Relaxed structures: P42/nmc Nb4O5(100) on Fm-3m Al(110)

1 cell of Nb4O5(100) on 3 of Al(110), with [001] along [1-1-2]; the film is strained by +3.7% and +1.5% in the plane and −2.0% along its normal. The learned potential PET-MAD placed the film on the substrate, for up to three pairs of terminations. DFT then relaxed up to 6 Å on each side of the interface, with the rest of the substrate held and the rest of the film rigid, and the same atoms of each slab alone.

The interface (27 Al, 16 Nb and 20 O atoms), relaxed in r2SCAN+rVV10:
63
Lattice="2.8127 3.9777 0 -5.6254 3.9777 0 0 0 38.4" pbc="T T F"
Al 0 0.001 7.035
Al -2.813 3.978 7.035
Al 0 3.978 7.035
Al -1.407 1.988 8.354
Al 1.405 1.988 8.354
Al -1.407 5.965 8.354
Al -5.624 3.976 9.827
Al -2.812 3.976 9.827
Al 0.001 3.976 9.827
Al -1.405 1.987 11.196
Al -4.218 5.965 11.196
Al -1.405 5.965 11.196
Al 0 0 12.637
Al -2.813 3.978 12.637
Al 0 3.978 12.637
Al 1.384 1.995 13.989
Al -1.428 5.979 14.021
Al -1.439 1.992 14.091
Al -0.038 0.026 15.403
Al -2.816 4.009 15.537
Al -0.095 3.982 15.472
Al 1.275 2.11 16.666
Al -1.395 6.016 16.753
Al -1.572 1.781 17.119
Al -5.46 3.926 18.121
Al -0.652 3.848 18.48
Al -2.99 5.246 18.72
O -4.487 4.707 19.598
Nb -3.483 2.568 19.675
Nb -1.274 1.26 19.934
O 1.232 3.642 21.24
Nb -0.983 3.998 21.187
O -2.011 5.905 21.193
O -3.014 3.65 21.609
O -0.525 1.968 21.74
Nb -4.018 5.602 21.779
O -0.398 4.728 23.003
Nb 1.907 4.378 23.085
Nb -1.488 6.793 23.052
Nb -3.992 5.575 24.43
O -0.552 1.905 24.475
O -2.988 3.622 24.454
O 1.214 3.6 24.932
O -1.982 5.855 24.935
Nb -0.961 3.911 24.974
Nb -1.225 1.134 26.325
Nb -3.501 2.753 26.325
O -4.632 4.692 26.325
Nb -0.974 3.901 27.624
O 1.208 3.631 27.741
O -1.957 5.87 27.74
O -0.537 1.91 28.163
O -2.998 3.655 28.165
Nb -3.988 5.609 28.224
O -0.285 4.874 29.506
Nb 1.922 4.415 29.634
Nb -1.456 6.8 29.633
Nb -3.978 5.613 30.814
O -0.612 1.937 30.937
O -2.942 3.584 30.93
Nb -0.967 3.904 31.004
O 1.054 3.599 31.33
O -1.933 5.707 31.33

The strained slab of P42/nmc Nb4O5(100) alone (16 Nb and 20 O atoms), relaxed in r2SCAN+rVV10:
36
Lattice="2.8127 3.9777 0 -5.6254 3.9777 0 0 0 25.6" pbc="T T F"
O -4.7 4.454 6.986
Nb -3.268 2.945 7.408
Nb -0.851 1.104 7.601
O 1.124 3.605 8.514
Nb -0.98 4.044 8.576
O -1.922 5.968 8.633
Nb -3.96 5.591 9.237
O -0.502 2.018 9.298
O -2.953 3.693 9.29
O -0.394 4.78 10.496
Nb 1.856 4.392 10.555
Nb -1.525 6.764 10.555
O -0.572 1.885 11.945
O -3.048 3.639 11.941
Nb -4.041 5.577 11.913
O 1.172 3.593 12.407
Nb -1.003 3.905 12.449
O -2.025 5.849 12.409
Nb -1.268 1.127 13.799
Nb -3.544 2.747 13.8
O -4.675 4.686 13.799
Nb -1.017 3.895 15.099
O 1.166 3.625 15.216
O -2 5.864 15.215
O -0.579 1.904 15.638
O -3.041 3.648 15.64
Nb -4.031 5.603 15.699
O -0.327 4.868 16.981
Nb 1.879 4.409 17.108
Nb -1.499 6.794 17.107
Nb -4.021 5.607 18.288
O -0.654 1.93 18.412
O -2.985 3.578 18.404
Nb -1.01 3.898 18.478
O 1.012 3.592 18.804
O -1.975 5.7 18.805

The interface (27 Al, 16 Nb and 20 O atoms), relaxed in r2SCAN+rVV10:
63
Lattice="2.8127 3.9777 0 -5.6254 3.9777 0 0 0 38.4" pbc="T T F"
Al 0 0.001 6.612
Al -2.813 3.978 6.612
Al 0 3.978 6.612
Al -1.407 1.988 7.931
Al 1.405 1.988 7.931
Al -1.407 5.965 7.931
Al -5.624 3.976 9.404
Al -2.812 3.976 9.404
Al 0.001 3.976 9.404
Al -1.405 1.987 10.773
Al -4.218 5.965 10.773
Al -1.405 5.965 10.773
Al 0 0 12.214
Al -2.813 3.978 12.214
Al 0 3.978 12.214
Al -1.415 2.002 13.647
Al -4.191 5.965 13.642
Al -1.403 5.974 13.599
Al 0.016 0.037 15.028
Al -2.796 3.988 15.048
Al 0.026 3.965 14.955
Al -1.365 5.975 16.341
Al -4.176 5.962 16.437
Al -1.384 2.008 16.555
Al 0.004 4.012 17.65
Al -2.791 7.917 17.823
Al -2.74 3.973 18.01
O -2.306 5.292 19.195
Nb 1.255 1.848 19.289
O 0.116 3.605 19.367
Nb -1.812 6.796 20.431
O -2.56 2.287 20.543
Nb 1.428 4.614 20.507
O 0.241 3.639 21.941
O -2.212 5.362 21.905
Nb -4.385 5.664 21.883
O -3.995 3.656 22.319
O -0.789 1.408 22.372
Nb -1.821 3.352 22.373
Nb -1.544 6.145 23.745
O -3.731 6.598 23.736
Nb 0.719 4.534 23.764
O -0.794 1.42 25.129
Nb -1.81 3.366 25.091
O -3.991 3.678 25.134
O 0.212 3.65 25.605
O -2.217 5.373 25.602
Nb -4.392 5.684 25.644
O -2.446 2.468 26.988
Nb 1.508 4.517 26.985
Nb -1.837 6.881 26.983
O -2.232 5.365 28.349
Nb -4.362 5.729 28.345
O 0.211 3.638 28.351
O -3.988 3.679 28.847
O -0.793 1.42 28.851
Nb -1.802 3.38 28.881
Nb 0.845 4.526 30.247
Nb -1.609 6.262 30.241
O -3.605 6.797 30.238
Nb -1.972 3.144 31.509
O -1.19 1.432 31.808
O -3.843 3.327 31.798

The strained slab of P42/nmc Nb4O5(100) alone (16 Nb and 20 O atoms), relaxed in r2SCAN+rVV10:
36
Lattice="2.8127 3.9777 0 -5.6254 3.9777 0 0 0 25.92" pbc="T T F"
O 0.511 3.684 6.605
O -2.294 5.668 6.605
Nb -4.186 5.986 6.786
O -2.593 2.266 8.137
Nb 1.384 4.547 8.095
Nb -1.77 6.778 8.094
Nb -4.391 5.691 9.391
O 0.214 3.669 9.49
O -2.207 5.382 9.49
O -0.795 1.453 9.982
Nb -1.829 3.348 9.986
O -3.961 3.69 9.981
Nb 0.739 4.546 11.346
Nb -1.555 6.169 11.345
O -3.728 6.631 11.326
O -0.784 1.44 12.727
Nb -1.799 3.387 12.689
O -3.98 3.699 12.732
O 0.223 3.67 13.202
O -2.206 5.393 13.2
Nb -4.381 5.704 13.242
O -2.436 2.488 14.585
Nb 1.519 4.537 14.583
Nb -1.827 6.901 14.581
O 0.221 3.658 15.949
O -2.222 5.385 15.947
Nb -4.351 5.749 15.943
O -0.782 1.44 16.448
O -3.977 3.699 16.445
Nb -1.791 3.4 16.478
Nb 0.855 4.546 17.844
Nb -1.598 6.282 17.839
O -3.595 6.817 17.836
Nb -1.961 3.164 19.107
O -1.179 1.452 19.406
O -3.833 3.347 19.396

The interface (27 Al, 16 Nb and 20 O atoms), relaxed in r2SCAN+rVV10:
63
Lattice="2.8127 3.9777 0 -5.6254 3.9777 0 0 0 38.4" pbc="T T F"
Al 0 0.001 6.629
Al -2.813 3.978 6.629
Al 0 3.978 6.629
Al -1.407 1.988 7.948
Al 1.405 1.988 7.948
Al -1.407 5.965 7.948
Al -5.624 3.976 9.421
Al -2.812 3.976 9.421
Al 0.001 3.976 9.421
Al -1.405 1.987 10.791
Al -4.218 5.965 10.791
Al -1.405 5.965 10.791
Al 0 0 12.231
Al -2.813 3.978 12.231
Al 0 3.978 12.231
Al -4.197 5.974 13.625
Al -1.373 2.017 13.67
Al -1.372 5.968 13.661
Al -5.587 3.981 14.949
Al -2.74 4.003 15.073
Al 0.039 4.014 15.095
Al 1.415 2.015 16.378
Al -1.199 5.979 16.524
Al -1.35 2.072 16.559
Al -2.749 7.897 17.529
Al -2.663 4.261 17.931
Al 0.341 3.55 18.478
O 0.016 2.223 19.708
O -3.162 4.548 19.675
Nb -2.199 2.505 19.94
O 0.96 4.477 20.038
Nb -5.182 4.205 20.269
O -1.302 6.292 20.274
O -1.539 3.461 21.468
Nb -2.68 5.454 21.528
Nb 0.735 2.999 21.553
Nb -5.221 4.224 22.893
O 1.044 4.54 22.929
O -1.393 6.273 22.96
O 0.007 2.256 23.407
O -3.179 4.511 23.393
Nb -2.177 2.562 23.496
Nb 0.377 3.766 24.797
Nb -1.899 5.385 24.798
O -3.031 7.324 24.797
Nb -2.174 2.568 26.147
O 0.004 2.254 26.189
O -3.195 4.513 26.189
O 1.049 4.535 26.648
Nb -5.215 4.237 26.705
O -1.395 6.266 26.65
Nb 0.683 3.024 28.021
Nb -2.698 5.41 28.017
O -1.637 3.323 28.138
Nb -5.199 4.247 29.286
O 1.097 4.59 29.409
O -1.357 6.319 29.405
O -0.011 2.275 29.945
O -3.165 4.519 29.933
Nb -2.115 2.669 30.069
Nb 0.577 3.745 31.136
Nb -1.923 5.517 31.155
O -3.411 6.764 31.792

The strained slab of P42/nmc Nb4O5(100) alone (16 Nb and 20 O atoms), relaxed in r2SCAN+rVV10:
36
Lattice="2.8127 3.9777 0 -5.6254 3.9777 0 0 0 25.6" pbc="T T F"
O -0.104 2.331 6.772
O -3.031 4.4 6.773
Nb -2.084 2.634 7.198
Nb -5.119 4.308 7.303
O 1.092 4.63 7.259
O -1.261 6.293 7.259
Nb 0.783 3.101 8.5
Nb -2.6 5.492 8.5
O -1.375 3.637 8.654
Nb -5.128 4.296 9.906
O 1.116 4.562 9.976
O -1.332 6.296 9.974
O 0.068 2.305 10.398
O -3.111 4.555 10.4
Nb -2.134 2.563 10.492
Nb 0.437 3.784 11.805
Nb -1.839 5.404 11.805
O -2.97 7.342 11.804
O 0.065 2.273 13.197
Nb -2.114 2.586 13.154
O -3.134 4.531 13.196
Nb -5.154 4.255 13.712
O 1.109 4.554 13.656
O -1.335 6.285 13.657
Nb 0.744 3.042 15.028
Nb -2.638 5.429 15.024
O -1.576 3.342 15.145
Nb -5.139 4.265 16.293
O 1.158 4.609 16.416
O -1.296 6.337 16.412
O -3.105 4.538 16.94
O 0.049 2.294 16.952
Nb -2.055 2.688 17.076
Nb 0.637 3.764 18.143
Nb -1.863 5.536 18.163
O -3.351 6.782 18.799
